Relaxed structures: Pbcn W2C(101) on P63/mmc SrCuAs(0001)

2 cells of W2C(101) on 6 of SrCuAs(0001), with [10-1] along [01-10]; the film is strained by +5.0% and +4.8% in the plane and −3.4% along its normal. The learned potential PET-MAD placed the film on the substrate, for up to three pairs of terminations. DFT then relaxed up to 6 Å on each side of the interface, with the rest of the substrate held and the rest of the film rigid, and the same atoms of each slab alone.

The interface (36 As, 28 C, 36 Cu, 36 Sr and 56 W atoms), relaxed in r2SCAN+rVV10:
192
Lattice="-6.363 -3.6737 0 6.363 -11.021 0 0 0 50.4" pbc="T T F"
Sr 0.06 -14.657 6.836
Sr -2.061 -10.983 6.836
Sr -4.182 -7.31 6.836
As 4.216 -9.81 8.514
Cu 2.063 -8.606 8.528
As 2.095 -6.137 8.514
Cu -0.058 -4.932 8.528
As -0.026 -2.463 8.514
Cu -2.179 -1.258 8.528
Cu 0.055 -12.213 8.666
As 0.007 -9.791 8.652
Cu -2.066 -8.54 8.666
As -2.114 -6.118 8.652
Cu -4.187 -4.866 8.666
As -4.235 -2.444 8.652
Sr 2.132 -11.014 10.697
Sr 4.231 -7.353 10.733
Sr 0.011 -7.341 10.697
Sr -2.11 -3.667 10.697
Sr 2.111 -3.68 10.733
Sr -0.011 -0.006 10.733
As 0 -12.245 12.827
Cu 0 -9.796 12.827
Cu 4.242 -9.796 12.827
As -2.121 -8.572 12.827
As 2.121 -8.572 12.827
Cu -2.121 -6.123 12.827
Cu 2.121 -6.123 12.827
As -4.242 -4.898 12.827
As 0 -4.898 12.827
Cu -4.242 -2.449 12.827
Cu 0 -2.449 12.827
As -2.121 -1.225 12.827
Sr 2.121 -11.021 14.955
Sr 0 -7.347 14.955
Sr 4.242 -7.347 14.955
Sr -2.121 -3.674 14.955
Sr 2.121 -3.674 14.955
Sr 0 0 14.955
Cu 0 -12.245 17.083
As 0 -9.796 17.083
As 4.242 -9.796 17.083
Cu -2.121 -8.572 17.083
Cu 2.121 -8.572 17.083
As -2.121 -6.123 17.083
As 2.121 -6.123 17.083
Cu -4.242 -4.898 17.083
Cu 0 -4.898 17.083
As -4.242 -2.449 17.083
As 0 -2.449 17.083
Cu -2.121 -1.225 17.083
Sr 2.121 -11.021 19.212
Sr 0 -7.347 19.212
Sr 4.242 -7.347 19.212
Sr -2.121 -3.674 19.212
Sr 2.121 -3.674 19.212
Sr 0 0 19.212
As 0 -12.245 21.34
Cu 0 -9.796 21.34
Cu 4.242 -9.796 21.34
As -2.121 -8.572 21.34
As 2.121 -8.572 21.34
Cu -2.121 -6.123 21.34
Cu 2.121 -6.123 21.34
As -4.242 -4.898 21.34
As 0 -4.898 21.34
Cu -4.242 -2.449 21.34
Cu 0 -2.449 21.34
As -2.121 -1.225 21.34
Sr 2.121 -11.021 23.468
Sr 0 -7.347 23.468
Sr 4.242 -7.347 23.468
Sr -2.121 -3.674 23.468
Sr 2.121 -3.674 23.468
Sr 0 0 23.468
Cu 0 -12.245 25.596
As 0 -9.796 25.596
As 4.242 -9.796 25.596
Cu -2.121 -8.572 25.596
Cu 2.121 -8.572 25.596
As -2.121 -6.123 25.596
As 2.121 -6.123 25.596
Cu -4.242 -4.898 25.596
Cu 0 -4.898 25.596
As -4.242 -2.449 25.596
As 0 -2.449 25.596
Cu -2.121 -1.225 25.596
Sr -0.02 -7.427 27.615
Sr -2.068 -3.608 27.628
Sr 2.134 -10.989 27.718
Sr 6.262 -11.015 27.698
Sr 4.158 -7.404 27.812
Sr -4.166 -7.349 27.76
As -4.268 -4.802 29.362
Cu 1.986 -13.476 29.547
As -0.041 -12.18 29.527
As -2.093 -8.673 29.547
As 4.326 -12.098 29.896
Cu 0.012 -9.745 30.014
Cu 4.399 -9.711 30.45
As 0.606 -4.221 30.441
As 2.165 -8.52 30.803
Cu 0.126 -1.704 30.872
Cu -3.892 -6.397 31.079
Sr -0.636 -6.826 31.202
Sr -2.324 -3.742 31.318
Sr 1.909 -11.505 31.621
Cu 2.882 -5.004 31.594
W 0.612 -3.691 32.937
C 0.833 -1.604 32.996
W 3.61 -9.146 33.068
C 4.086 -7.153 33.087
W -1.295 -1.213 33.246
W 1.953 -6.878 33.308
C -3.13 -2.215 33.286
C 0.09 -7.818 33.388
W -1.64 -8.931 33.651
W -3.574 -5.989 33.692
W -4.804 -3.41 33.69
W -0.434 -11.569 33.82
W 1.054 -9.29 34.57
W -2.137 -3.667 34.605
W -0.586 -6.313 34.711
W 2.619 -11.901 34.802
C -2.448 -7.426 34.893
C -0.026 -4.204 34.864
C 0.74 -12.966 34.969
C 3.17 -9.733 34.96
W 5.226 -10.406 35.15
W 2.055 -4.849 35.161
W 0.368 -2.084 35.233
W 3.571 -7.567 35.306
W 0.085 -11.442 36.337
W -3.049 -5.953 36.333
W -1.544 -8.681 36.434
W -4.707 -3.244 36.422
C 0.579 -9.324 36.579
C -2.573 -3.839 36.609
C -0.244 -0.592 36.65
C 2.931 -6.073 36.665
W 1.036 -7.159 36.877
W -0.507 -4.45 36.918
W -2.117 -1.697 36.917
W 2.63 -9.93 36.962
W 3.898 -7.41 38.035
W 0.717 -1.899 38.035
W 5.482 -10.187 38.087
W 2.3 -4.677 38.087
C -0.381 -11.707 38.333
C 3.591 -11.283 38.339
C -3.562 -6.197 38.333
C 0.409 -5.772 38.339
W 1.695 -12.356 38.592
W 0.096 -9.595 38.641
W -1.487 -6.846 38.592
W -3.085 -4.085 38.641
W 2.951 -9.806 39.73
W -0.23 -4.295 39.73
W 1.326 -7.039 39.787
W -1.855 -1.529 39.787
C -0.594 -8.115 39.984
C -3.775 -2.605 39.984
C 3.395 -7.703 40.059
C 0.214 -2.192 40.059
W -0.892 -12.052 40.316
W -2.44 -9.248 40.273
W -4.074 -6.541 40.316
W -5.622 -3.737 40.273
W 0.383 -9.39 41.385
W -2.798 -3.88 41.385
W 1.986 -12.284 41.537
W -1.196 -6.774 41.537
C 2.465 -10.123 41.688
C -0.717 -4.612 41.688
C 0.078 -13.318 41.765
C -3.104 -7.808 41.765
W 4.586 -10.684 41.988
W 1.404 -5.174 41.988
W 3.089 -8.012 42.104
W -0.092 -2.502 42.104
W -0.549 -11.567 42.878
W -3.731 -6.056 42.878
W -2.208 -9.283 42.99
W -5.389 -3.772 42.99
W 0.52 -7.629 43.309
W -2.661 -2.118 43.309
C 2.287 -6.491 43.352
C -0.895 -0.981 43.352
W 1.763 -10.343 43.509
W -1.419 -4.832 43.509
C -0.206 -9.598 43.65
C -3.388 -4.087 43.65

The strained slab of Pbcn W2C(101) alone (28 C and 56 W atoms), relaxed in r2SCAN+rVV10:
84
Lattice="-6.363 -3.6737 0 6.363 -11.021 0 0 0 24" pbc="T T F"
C 4.005 -7.129 6.655
C 0.823 -1.619 6.655
W 3.683 -9.208 6.838
W 0.501 -3.697 6.838
C 0.061 -7.744 6.966
W 1.917 -6.774 7.029
C -3.121 -2.233 6.966
W -1.265 -1.264 7.029
W -1.62 -8.917 7.316
W -4.802 -3.406 7.316
W -0.447 -11.488 7.435
W -3.629 -5.978 7.435
W 1.002 -9.229 8.212
W -2.179 -3.719 8.212
W 2.526 -11.858 8.337
W -0.656 -6.348 8.337
C 0.693 -12.945 8.556
C -2.488 -7.435 8.556
C 3.119 -9.719 8.65
C -0.062 -4.208 8.65
W 5.215 -10.388 8.803
W 2.033 -4.878 8.803
W 3.556 -7.547 8.923
W 0.374 -2.037 8.923
W 0.046 -11.434 9.989
W -3.135 -5.923 9.989
W -1.575 -8.702 10.052
W -4.756 -3.192 10.052
C 0.543 -9.331 10.237
C -2.638 -3.82 10.237
C 2.896 -6.076 10.341
C -0.286 -0.565 10.341
W 2.591 -9.949 10.612
W 1.028 -7.193 10.572
W -0.591 -4.439 10.612
W -2.153 -1.682 10.572
W 5.444 -10.184 11.749
W 3.86 -7.407 11.697
W 2.262 -4.674 11.749
W 0.679 -1.897 11.697
C -0.419 -11.705 11.995
C 3.553 -11.28 12.001
C -3.6 -6.194 11.995
C 0.371 -5.769 12.001
W 1.657 -12.354 12.254
W 0.058 -9.592 12.303
W -1.525 -6.843 12.254
W -3.123 -4.082 12.303
W 2.913 -9.803 13.393
W 1.288 -7.036 13.449
W -0.268 -4.293 13.393
W -1.893 -1.526 13.449
C -0.632 -8.112 13.646
C -3.813 -2.602 13.646
C 3.357 -7.7 13.721
C 0.175 -2.189 13.721
W -2.478 -9.245 13.935
W -5.66 -3.734 13.935
W -0.93 -12.049 13.978
W -4.112 -6.538 13.978
W 0.345 -9.387 15.047
W -2.836 -3.877 15.047
W 1.948 -12.281 15.199
W -1.234 -6.771 15.199
C 0.04 -13.315 15.427
C 2.427 -10.12 15.351
C -3.142 -7.805 15.427
C -0.755 -4.609 15.351
W 4.548 -10.681 15.65
W 1.366 -5.171 15.65
W 3.051 -8.009 15.766
W -0.13 -2.499 15.766
W -0.587 -11.564 16.54
W -3.769 -6.053 16.54
W -2.246 -9.28 16.652
W -5.427 -3.769 16.652
W 0.482 -7.626 16.971
C 2.249 -6.489 17.014
W -2.699 -2.115 16.971
C -0.933 -0.978 17.014
W 1.725 -10.34 17.171
W -1.457 -4.83 17.171
C -0.244 -9.595 17.313
C -3.426 -4.084 17.313

The interface (36 As, 28 C, 36 Cu, 36 Sr and 56 W atoms), relaxed in r2SCAN+rVV10:
192
Lattice="-6.363 -3.6737 0 6.363 -11.021 0 0 0 50.4" pbc="T T F"
Sr 0.06 -14.657 6.592
Sr -2.061 -10.983 6.592
Sr -4.182 -7.31 6.592
As 4.216 -9.81 8.27
Cu 2.063 -8.606 8.284
As 2.095 -6.137 8.27
Cu -0.058 -4.932 8.284
As -0.026 -2.463 8.27
Cu -2.179 -1.258 8.284
Cu 0.055 -12.213 8.422
As 0.007 -9.791 8.408
Cu -2.066 -8.54 8.422
As -2.114 -6.118 8.408
Cu -4.187 -4.866 8.422
As -4.235 -2.444 8.408
Sr 2.132 -11.014 10.453
Sr 4.231 -7.353 10.489
Sr 0.011 -7.341 10.453
Sr -2.11 -3.667 10.453
Sr 2.111 -3.68 10.489
Sr -0.011 -0.006 10.489
As 0 -12.245 12.583
Cu 0 -9.796 12.583
Cu 4.242 -9.796 12.583
As -2.121 -8.572 12.583
As 2.121 -8.572 12.583
Cu -2.121 -6.123 12.583
Cu 2.121 -6.123 12.583
As -4.242 -4.898 12.583
As 0 -4.898 12.583
Cu -4.242 -2.449 12.583
Cu 0 -2.449 12.583
As -2.121 -1.225 12.583
Sr 2.121 -11.021 14.711
Sr 0 -7.347 14.711
Sr 4.242 -7.347 14.711
Sr -2.121 -3.674 14.711
Sr 2.121 -3.674 14.711
Sr 0 0 14.711
Cu 0 -12.245 16.839
As 0 -9.796 16.839
As 4.242 -9.796 16.839
Cu -2.121 -8.572 16.839
Cu 2.121 -8.572 16.839
As -2.121 -6.123 16.839
As 2.121 -6.123 16.839
Cu -4.242 -4.898 16.839
Cu 0 -4.898 16.839
As -4.242 -2.449 16.839
As 0 -2.449 16.839
Cu -2.121 -1.225 16.839
Sr 2.121 -11.021 18.967
Sr 0 -7.347 18.967
Sr 4.242 -7.347 18.967
Sr -2.121 -3.674 18.967
Sr 2.121 -3.674 18.967
Sr 0 0 18.967
As 0 -12.245 21.095
Cu 0 -9.796 21.095
Cu 4.242 -9.796 21.095
As -2.121 -8.572 21.095
As 2.121 -8.572 21.095
Cu -2.121 -6.123 21.095
Cu 2.121 -6.123 21.095
As -4.242 -4.898 21.095
As 0 -4.898 21.095
Cu -4.242 -2.449 21.095
Cu 0 -2.449 21.095
As -2.121 -1.225 21.095
Sr 2.121 -11.021 23.223
Sr 0 -7.347 23.223
Sr 4.242 -7.347 23.223
Sr -2.121 -3.674 23.223
Sr 2.121 -3.674 23.223
Sr 0 0 23.223
Cu 0 -12.245 25.351
As 0 -9.796 25.351
As 4.242 -9.796 25.351
Cu -2.121 -8.572 25.351
Cu 2.121 -8.572 25.351
As -2.121 -6.123 25.351
As 2.121 -6.123 25.351
Cu -4.242 -4.898 25.351
Cu 0 -4.898 25.351
As -4.242 -2.449 25.351
As 0 -2.449 25.351
Cu -2.121 -1.225 25.351
Sr 2.051 -10.985 27.335
Sr -2.211 -3.71 27.361
Sr 0.056 -7.337 27.455
Sr 2.147 -3.764 27.515
Sr -2.06 -10.992 27.587
Sr 0.003 -0.019 27.551
As -0.125 -4.704 29.221
As 2.375 -8.66 29.411
As -4.124 -5.093 29.433
As 0.129 -12.148 29.609
Cu -2.066 -6.177 29.667
Cu 0.221 -9.765 29.803
As -1.904 -8.555 29.841
Cu -4.818 -2.999 30.138
Cu 4.409 -8.846 30.789
As -0.391 -0.809 30.811
Cu 1.188 -3.159 30.86
Sr 2.791 -11.279 30.972
Sr 0.502 -6.906 31.036
Cu 3.475 -6.669 31.118
Sr -1.949 -3.606 31.329
W 0.103 -13.282 32.218
W -2.936 -7.854 32.227
W -0.853 -0.772 33.295
W 2.424 -6.293 33.422
C 0.352 -5.822 33.444
C -0.433 -11.752 33.527
C 3.506 -11.256 33.458
W 4.083 -9.17 33.489
C -3.583 -6.311 33.496
W 0.977 -3.795 33.518
W 1.449 -10.909 33.995
W -1.706 -5.437 33.995
W -0.218 -7.771 34.104
W -3.464 -2.226 34.052
W 0.312 -13.372 34.948
W -4.508 -5.093 34.941
W -1.311 -10.628 35.024
W -2.836 -7.856 34.972
C 0.512 -9.457 35.239
C -2.672 -3.937 35.174
C -0.28 -0.76 35.28
C 2.915 -6.266 35.354
W -0.774 -2.902 35.413
W 2.395 -8.411 35.468
W 4.002 -11.094 35.596
W 0.811 -5.602 35.629
W 1.204 -10.886 36.719
W -0.432 -8.179 36.666
W -1.996 -5.339 36.721
W -3.613 -2.708 36.654
C 0.699 -13.015 36.963
C 3.054 -9.745 36.978
C -2.487 -7.476 36.978
C -0.139 -4.22 36.968
W 1.783 -3.199 37.232
W 4.984 -8.728 37.255
W 3.38 -5.907 37.308
W 0.213 -0.426 37.261
W 3.712 -11.248 38.37
W 2.144 -8.498 38.422
W 0.53 -5.738 38.37
W -1.038 -2.988 38.422
C 0.028 -7.855 38.669
C 4.038 -7.408 38.675
C -3.153 -2.344 38.669
C 0.856 -1.897 38.675
W -0.447 -9.977 38.928
W -3.629 -4.466 38.928
W 1.142 -12.722 38.977
W -2.04 -7.211 38.977
W 3.086 -6.093 40.033
W -0.096 -0.583 40.033
W 4.691 -8.781 40.143
W 1.51 -3.27 40.143
C 0.232 -11.4 40.374
C 4.217 -10.926 40.364
C -2.95 -5.889 40.374
C 1.036 -5.415 40.364
W 2.102 -10.338 40.599
W 0.598 -7.586 40.639
W -1.079 -4.828 40.599
W -2.584 -2.075 40.639
W 0.84 -13.023 41.776
W -0.756 -10.134 41.844
W -2.341 -7.512 41.776
W -3.937 -4.623 41.844
C 1.164 -9.011 42.085
C -2.018 -3.501 42.085
C -2.795 -9.54 42.153
W 3.067 -7.901 42.24
C -5.977 -4.029 42.153
W -0.115 -2.39 42.24
W 4.647 -10.848 42.362
W 1.465 -5.337 42.362
W -0.029 -7.539 43.162
W -3.211 -2.028 43.162
W 2.042 -10.413 43.302
W -1.14 -4.903 43.302
W -0.687 -12.094 43.565
C 3.773 -9.32 43.635
W -3.869 -6.584 43.565
C 0.592 -3.809 43.635
C 1.345 -12.341 43.846
C -1.836 -6.831 43.846

The strained slab of Pbcn W2C(101) alone (28 C and 56 W atoms), relaxed in r2SCAN+rVV10:
84
Lattice="-6.363 -3.6737 0 6.363 -11.021 0 0 0 25.6" pbc="T T F"
W 0.678 -13.511 7.152
W -2.503 -8.002 7.152
C 3.55 -11.333 7.855
C 0.369 -5.823 7.855
C -0.335 -11.906 7.954
C -3.516 -6.396 7.954
W 2.385 -6.357 7.967
W -0.797 -0.846 7.967
W 4.146 -9.339 8.179
W 0.964 -3.829 8.179
W 1.556 -10.969 8.529
W -0.192 -7.771 8.534
W -1.625 -5.458 8.529
W -3.373 -2.26 8.534
W -1.289 -10.634 9.415
W -4.47 -5.124 9.416
W 0.277 -13.369 9.581
W -2.904 -7.859 9.581
C 0.52 -9.49 9.723
C -2.662 -3.979 9.723
C 2.929 -6.318 9.873
C -0.252 -0.808 9.872
W 2.422 -8.473 9.965
W -0.759 -2.963 9.964
W 4.047 -11.107 10.154
W 0.866 -5.597 10.154
W 1.21 -10.899 11.244
W -0.403 -8.227 11.188
W -1.972 -5.389 11.244
W -3.585 -2.716 11.188
C 3.066 -9.786 11.525
C -0.115 -4.275 11.525
C 0.733 -13.042 11.569
C -2.449 -7.532 11.569
W -2.909 -9.653 11.836
W 4.964 -8.729 11.775
W -6.091 -4.143 11.836
W 1.782 -3.218 11.774
W 3.743 -11.293 12.919
W 0.561 -5.783 12.919
W 2.175 -8.543 12.971
W -1.007 -3.033 12.971
C 0.059 -7.9 13.217
C 4.069 -7.453 13.223
C -3.122 -2.389 13.217
C 0.887 -1.943 13.223
W 1.173 -12.767 13.525
W -0.416 -10.022 13.476
W -2.009 -7.256 13.525
W -3.598 -4.511 13.476
W 3.117 -6.138 14.581
W -0.065 -0.628 14.581
W 4.722 -8.826 14.692
W 1.541 -3.315 14.692
C 0.263 -11.445 14.923
C 4.248 -10.971 14.912
C -2.918 -5.934 14.923
C 1.067 -5.46 14.912
W 2.133 -10.383 15.148
W -1.048 -4.873 15.148
W 0.628 -7.631 15.187
W -2.553 -2.12 15.187
W 0.871 -13.068 16.325
W -2.31 -7.557 16.325
W -0.725 -10.179 16.392
W -3.906 -4.668 16.392
C 1.195 -9.056 16.633
C -1.987 -3.546 16.633
C -2.764 -9.585 16.701
C -5.946 -4.075 16.701
W 3.098 -7.946 16.789
W -0.084 -2.436 16.789
W 4.678 -10.893 16.91
W 1.496 -5.382 16.91
W 0.002 -7.584 17.711
W -3.18 -2.073 17.711
W 2.073 -10.458 17.851
W -1.109 -4.948 17.851
W -0.656 -12.139 18.114
W -3.838 -6.629 18.114
C 3.804 -9.365 18.183
C 0.623 -3.854 18.183
C 1.376 -12.386 18.395
C -1.805 -6.876 18.395

The strained slab of Pbcn W2C(101) alone (28 C and 56 W atoms), relaxed in r2SCAN+rVV10:
84
Lattice="-6.363 -3.6737 0 6.363 -11.021 0 0 0 25.6" pbc="T T F"
C 4.028 -7.848 7.189
C 0.847 -2.337 7.189
C 0.105 -8.488 7.424
C -3.076 -2.978 7.424
W 1.996 -7.563 7.535
W -1.186 -2.053 7.535
W -1.62 -9.613 7.779
W -4.802 -4.103 7.779
W -0.499 -12.234 7.856
W -3.681 -6.724 7.856
W 0.963 -10.023 8.697
W -2.218 -4.513 8.697
W 2.531 -12.616 8.812
W -0.65 -7.105 8.812
C 0.641 -13.72 8.931
C 3.046 -10.567 8.904
C -2.541 -8.21 8.931
C -0.136 -5.056 8.904
W 5.107 -11.115 9.196
W 3.551 -8.557 9.223
W 1.926 -5.604 9.196
W 0.369 -3.046 9.223
W 0.102 -12.274 10.384
W -3.079 -6.763 10.384
W -1.604 -9.455 10.467
W -4.785 -3.945 10.467
C 0.526 -10.124 10.673
C 2.907 -6.895 10.667
C -2.655 -4.613 10.673
C -0.275 -1.384 10.667
W 1.058 -7.979 10.929
W -2.123 -2.469 10.93
W 2.583 -10.757 11.023
W -0.599 -5.246 11.023
W 3.872 -8.21 12.042
W 0.691 -2.699 12.042
W 5.414 -10.99 12.138
W 2.232 -5.48 12.138
C -0.415 -12.53 12.378
C 3.556 -12.105 12.383
C -3.597 -7.019 12.378
C 0.375 -6.594 12.383
W 1.66 -13.179 12.636
W -1.521 -7.668 12.636
W 0.062 -10.417 12.686
W -3.12 -4.907 12.686
W 2.907 -10.65 13.777
W 1.276 -7.858 13.829
W -0.274 -5.139 13.777
W -1.905 -2.348 13.829
C 3.381 -8.512 14.019
C 0.199 -3.001 14.019
C -0.635 -8.934 14.06
C -3.817 -3.423 14.06
W -0.927 -12.863 14.394
W -2.503 -10.046 14.35
W -4.108 -7.353 14.394
W -5.684 -4.535 14.35
W 0.313 -10.255 15.427
W -2.868 -4.744 15.427
W 1.916 -13.132 15.628
W -1.265 -7.621 15.628
C 2.392 -10.996 15.729
C -0.789 -5.485 15.729
C -0.007 -14.128 15.884
C -3.188 -8.618 15.884
W 2.895 -8.837 15.989
W -0.287 -3.327 15.989
W 4.553 -11.612 16.124
W 1.372 -6.101 16.124
W -0.709 -12.426 17.067
W -2.181 -10.1 17.063
W -3.89 -6.915 17.067
W -5.362 -4.589 17.063
W 0.438 -8.467 17.439
W -2.744 -2.957 17.439
W 1.878 -11.013 17.635
C 2.296 -7.333 17.605
W -1.304 -5.503 17.635
C -0.885 -1.823 17.605
C -0.137 -10.474 17.655
C -3.318 -4.963 17.655
W 3.328 -8.915 18.399
W 0.146 -3.404 18.399
